Relaxed surfaces of Y5SnTe4 (I4/m)

Miller indices refer to the conventional cell with roughly a = 9.8 Å, c = 6.2 Å. A slab's termination, or an adsorbate's site, needn't be the most stable one. Unless it was free, the lattice is the bulk crystal's, which may come from another functional.

A (001) slab with N added as an adsorbate (1 N, 3 Sn, 12 Te and 15 Y atoms), relaxed in RPBE with the first 20 atoms held:
31
Lattice="9.8939 0 0 0 9.8939 0 0 0 21.5351" pbc="T T F"
Te 6.918 0.953 6.203
Te 0.953 2.976 6.203
Sn 4.947 4.947 6.203
Te 8.941 6.918 6.203
Te 2.976 8.941 6.203
Y 0 0 6.611
Y 3.976 2.088 6.581
Y 7.806 3.976 6.581
Y 2.088 5.918 6.581
Y 5.918 7.806 6.581
Sn 0 0 9.518
Y 7 1.014 9.518
Te 3.994 1.939 9.518
Y 1.014 2.894 9.518
Te 7.955 3.994 9.518
Y 4.947 4.947 9.518
Te 1.939 5.9 9.518
Y 8.88 7 9.518
Te 5.9 7.955 9.518
Y 2.894 8.88 9.518
Y 7.964 3.97 12.432
Y 5.997 8.046 12.442
Y 9.871 9.812 12.414
Y 3.948 2.43 12.647
Y 2.292 5.731 12.635
Te 0.837 2.821 12.738
Te 6.924 1.058 12.84
Te 9.007 6.892 12.802
Te 3.003 8.971 12.778
Sn 5.289 5.181 12.851
N 3.483 4.268 13.602

A (001) slab (3 Sn, 12 Te and 15 Y atoms), relaxed in RPBE with the first 20 atoms held:
30
Lattice="9.8939 0 0 0 9.8939 0 0 0 21.5351" pbc="T T F"
Te 6.918 0.953 6.203
Te 0.953 2.976 6.203
Sn 4.947 4.947 6.203
Te 8.941 6.918 6.203
Te 2.976 8.941 6.203
Y 0 0 6.611
Y 3.976 2.088 6.581
Y 7.806 3.976 6.581
Y 2.088 5.918 6.581
Y 5.918 7.806 6.581
Sn 0 0 9.518
Y 7 1.014 9.518
Te 3.994 1.939 9.518
Y 1.014 2.894 9.518
Te 7.955 3.994 9.518
Y 4.947 4.947 9.518
Te 1.939 5.9 9.518
Y 8.88 7 9.518
Te 5.9 7.955 9.518
Y 2.894 8.88 9.518
Y 9.892 -0.001 12.422
Y 3.976 2.086 12.452
Y 7.803 3.977 12.452
Y 2.086 5.914 12.453
Y 5.912 7.803 12.452
Te 6.916 0.951 12.83
Te 0.95 2.975 12.831
Sn 4.944 4.945 12.831
Te 8.939 6.917 12.829
Te 2.973 8.94 12.829

A (310) slab with N added as an adsorbate (1 N, 3 Sn, 12 Te and 15 Y atoms), relaxed in RPBE with the first 20 atoms held:
31
Lattice="6.2351 0 0 3.1176 15.6437 0 0 0 21.7623" pbc="T T F"
Sn 6.235 6.272 6.243
Te 6.235 0.021 6.271
Te 3.118 3.111 6.308
Te 6.235 12.5 6.321
Te 3.118 9.459 6.447
Y 6.235 3.252 6.635
Y 3.118 6.291 6.627
Y 6.235 9.264 6.712
Y 6.235 15.642 6.722
Y 3.118 12.574 6.785
Y 6.235 6.3 9.512
Y 0 0 9.631
Sn 3.118 0 9.631
Y 3.118 3.039 9.625
Te 6.235 3.15 9.565
Te 3.118 6.202 9.597
Y 6.235 12.605 9.637
Te 6.235 9.442 9.665
Te 3.118 12.494 9.697
Y 3.118 9.344 9.751
Y 3.12 0.032 12.536
Y 6.203 3.044 12.467
Y 3.128 12.625 12.61
Te 6.046 6.074 12.678
Y 2.922 6.627 12.76
Y 6.754 9.273 12.826
Te 3.078 3.171 12.91
Te 6.276 12.573 12.931
Te 6.233 0.041 13.041
Sn 3.59 9.644 13.038
N 2.098 8.248 13.801

A (310) slab (3 Sn, 12 Te and 15 Y atoms), relaxed in RPBE with the first 20 atoms held:
30
Lattice="6.2351 0 0 3.1176 15.6437 0 0 0 21.7623" pbc="T T F"
Sn 6.235 6.272 6.243
Te 6.235 0.021 6.271
Te 3.118 3.111 6.308
Te 6.235 12.5 6.321
Te 3.118 9.459 6.447
Y 6.235 3.252 6.635
Y 3.118 6.291 6.627
Y 6.235 9.264 6.712
Y 6.235 15.642 6.722
Y 3.118 12.574 6.785
Y 6.235 6.3 9.512
Y 0 0 9.631
Sn 3.118 0 9.631
Y 3.118 3.039 9.625
Te 6.235 3.15 9.565
Te 3.118 6.202 9.597
Y 6.235 12.605 9.637
Te 6.235 9.442 9.665
Te 3.118 12.494 9.697
Y 3.118 9.344 9.751
Y 3.117 0.002 12.535
Y 6.236 3.076 12.474
Y 3.117 6.386 12.548
Y 6.239 9.355 12.638
Y 3.121 12.398 12.624
Te 6.234 6.19 12.816
Te 3.118 3.152 12.948
Sn 3.122 9.376 13.03
Te 6.238 12.534 12.963
Te 3.117 15.629 12.996
